Relaxed surfaces of Li4Tl3Pb (I4/mmm)

Miller indices refer to the conventional cell with roughly a = 5.0 Å, c = 13.8 Å. A slab's termination, or an adsorbate's site, needn't be the most stable one. Unless it was free, the lattice is the bulk crystal's, which may come from another functional.

A (100) slab (12 Li, 3 Pb and 9 Tl atoms), relaxed in RPBE:
24
Lattice="5.1312 0 0 0 13.985 0 0 0 19.5512" pbc="T T F"
Tl 0 0 6.918
Pb 0 6.993 6.906
Tl 0 3.624 7.33
Li 2.566 5.402 7.255
Li 2.566 8.583 7.255
Tl 0 10.361 7.33
Li 2.566 1.788 7.396
Li 2.566 12.197 7.396
Pb 2.566 0 9.776
Li 0 1.703 9.776
Tl 2.566 3.581 9.776
Li 0 5.461 9.776
Tl 2.566 6.993 9.776
Li 0 8.524 9.776
Tl 2.566 10.404 9.776
Li 0 12.282 9.776
Li 2.566 1.788 12.155
Tl 0 3.624 12.221
Tl 0 10.361 12.221
Li 2.566 12.197 12.155
Li 2.566 5.402 12.297
Li 2.566 8.583 12.297
Tl 0 0 12.633
Pb 0 6.993 12.645

A (100) slab with C added as an adsorbate (1 C, 12 Li, 3 Pb and 9 Tl atoms), relaxed in RPBE with the first 16 atoms held:
25
Lattice="5.1312 0 0 0 13.985 0 0 0 19.5512" pbc="T T F"
Tl 0 0 5.668
Pb 0 6.993 5.656
Li 2.566 5.402 6.005
Li 2.566 8.583 6.005
Li 2.566 1.788 6.146
Tl 0 3.624 6.08
Tl 0 10.361 6.08
Li 2.566 12.197 6.146
Pb 2.566 0 8.526
Li 0 1.703 8.526
Tl 2.566 3.581 8.526
Li 0 5.461 8.526
Tl 2.566 6.993 8.526
Li 0 8.524 8.526
Tl 2.566 10.404 8.526
Li 0 12.282 8.526
C 0.011 5.791 10.667
Li 2.588 1.734 10.903
Tl 0.021 10.513 10.892
Li 2.591 12.238 10.893
Tl 0.018 3.515 10.958
Li 2.571 5.56 11.004
Li 2.587 8.874 11.033
Tl 0.026 13.91 11.479
Pb 0.015 7.451 12.15

A (100) slab with C added as an adsorbate (1 C, 12 Li, 3 Pb and 9 Tl atoms), relaxed in RPBE with the first 16 atoms held:
25
Lattice="5.1312 0 0 0 13.985 0 0 0 19.5512" pbc="T T F"
Tl 0 0 5.668
Pb 0 6.993 5.656
Li 2.566 5.402 6.005
Li 2.566 8.583 6.005
Li 2.566 1.788 6.146
Tl 0 3.624 6.08
Tl 0 10.361 6.08
Li 2.566 12.197 6.146
Pb 2.566 0 8.526
Li 0 1.703 8.526
Tl 2.566 3.581 8.526
Li 0 5.461 8.526
Tl 2.566 6.993 8.526
Li 0 8.524 8.526
Tl 2.566 10.404 8.526
Li 0 12.282 8.526
C 2.566 0 10.897
Tl 0 3.722 10.956
Li 2.566 5.433 11.029
Li 2.566 8.551 11.029
Tl 0 10.265 10.953
Li 2.566 2.05 11.101
Li 2.566 11.935 11.103
Pb 0 6.989 11.254
Tl 0 13.983 11.372

A (100) slab with C added as an adsorbate (1 C, 12 Li, 3 Pb and 9 Tl atoms), relaxed in RPBE with the first 16 atoms held:
25
Lattice="5.1312 0 0 0 13.985 0 0 0 19.5512" pbc="T T F"
Tl 0 0 5.668
Pb 0 6.993 5.656
Li 2.566 5.402 6.005
Li 2.566 8.583 6.005
Li 2.566 1.788 6.146
Tl 0 3.624 6.08
Tl 0 10.361 6.08
Li 2.566 12.197 6.146
Pb 2.566 0 8.526
Li 0 1.703 8.526
Tl 2.566 3.581 8.526
Li 0 5.461 8.526
Tl 2.566 6.993 8.526
Li 0 8.524 8.526
Tl 2.566 10.404 8.526
Li 0 12.282 8.526
C 0.702 0 9.831
Li 1.762 1.593 10.87
Li 1.762 12.392 10.87
Li 2.274 5.413 11.032
Li 2.274 8.572 11.032
Tl 4.846 3.692 11.07
Tl 4.846 10.293 11.07
Pb 4.849 6.993 11.229
Tl 4.295 0 11.544

A (100) slab with O added as an adsorbate (12 Li, 1 O, 3 Pb and 9 Tl atoms), relaxed in RPBE with the first 16 atoms held:
25
Lattice="5.1312 0 0 0 13.985 0 0 0 19.5512" pbc="T T F"
Tl 0 0 5.668
Pb 0 6.993 5.656
Li 2.566 5.402 6.005
Li 2.566 8.583 6.005
Li 2.566 1.788 6.146
Tl 0 3.624 6.08
Tl 0 10.361 6.08
Li 2.566 12.197 6.146
Pb 2.566 0 8.526
Li 0 1.703 8.526
Tl 2.566 3.581 8.526
Li 0 5.461 8.526
Tl 2.566 6.993 8.526
Li 0 8.524 8.526
Tl 2.566 10.404 8.526
Li 0 12.282 8.526
Li 2.514 1.845 10.908
Tl 5.09 3.592 10.997
O 2.669 10.391 10.96
Li 2.438 12.164 11.029
Li 2.503 5.297 11.066
Li 2.432 8.617 11.149
Tl 5.062 0.06 11.205
Pb 5.051 6.866 11.161
Tl 4.947 10.352 11.941

A (100) slab with O added as an adsorbate (12 Li, 1 O, 3 Pb and 9 Tl atoms), relaxed in RPBE with the first 16 atoms held:
25
Lattice="5.1312 0 0 0 13.985 0 0 0 19.5512" pbc="T T F"
Tl 0 0 5.668
Pb 0 6.993 5.656
Li 2.566 5.402 6.005
Li 2.566 8.583 6.005
Li 2.566 1.788 6.146
Tl 0 3.624 6.08
Tl 0 10.361 6.08
Li 2.566 12.197 6.146
Pb 2.566 0 8.526
Li 0 1.703 8.526
Tl 2.566 3.581 8.526
Li 0 5.461 8.526
Tl 2.566 6.993 8.526
Li 0 8.524 8.526
Tl 2.566 10.404 8.526
Li 0 12.282 8.526
Tl 5.126 3.628 10.882
Tl 5.126 10.358 10.882
Li 2.562 5.436 11.045
Li 2.562 8.549 11.045
Pb 5.129 6.993 11.192
Li 2.576 1.407 11.266
Li 2.576 12.578 11.266
O 2.34 0 12.322
Tl 0.957 0 14.013

A (100) slab (12 Li, 3 Pb and 9 Tl atoms), relaxed in RPBE with the first 16 atoms held:
24
Lattice="5.1312 0 0 0 13.985 0 0 0 19.5512" pbc="T T F"
Tl 0 0 5.668
Pb 0 6.993 5.656
Li 2.566 5.402 6.005
Li 2.566 8.583 6.005
Li 2.566 1.788 6.146
Tl 0 3.624 6.08
Tl 0 10.361 6.08
Li 2.566 12.197 6.146
Pb 2.566 0 8.526
Li 0 1.703 8.526
Tl 2.566 3.581 8.526
Li 0 5.461 8.526
Tl 2.566 6.993 8.526
Li 0 8.524 8.526
Tl 2.566 10.404 8.526
Li 0 12.282 8.526
Li 2.545 12.178 10.95
Li 2.543 1.799 10.953
Tl 5.108 3.601 11.044
Li 2.538 5.376 11.103
Li 2.541 8.611 11.117
Tl 5.113 10.391 11.05
Pb 5.108 6.995 11.192
Tl 5.107 13.978 11.23
